Relaxed crystal structures

HgTi3N2 (P63/mmc), relaxed in PBEsol:
{"group": "P6_3/mmc", "cell": {"a": 3.064, "c": 18.215}, "sites": [["Hg", "2b", 0, 0, 0.25], ["Ti", "2a", 0, 0, 0], ["Ti", "4f", "1/3", "2/3", 0.1214], ["N", "4f", "1/3", "2/3", 0.5677]]}
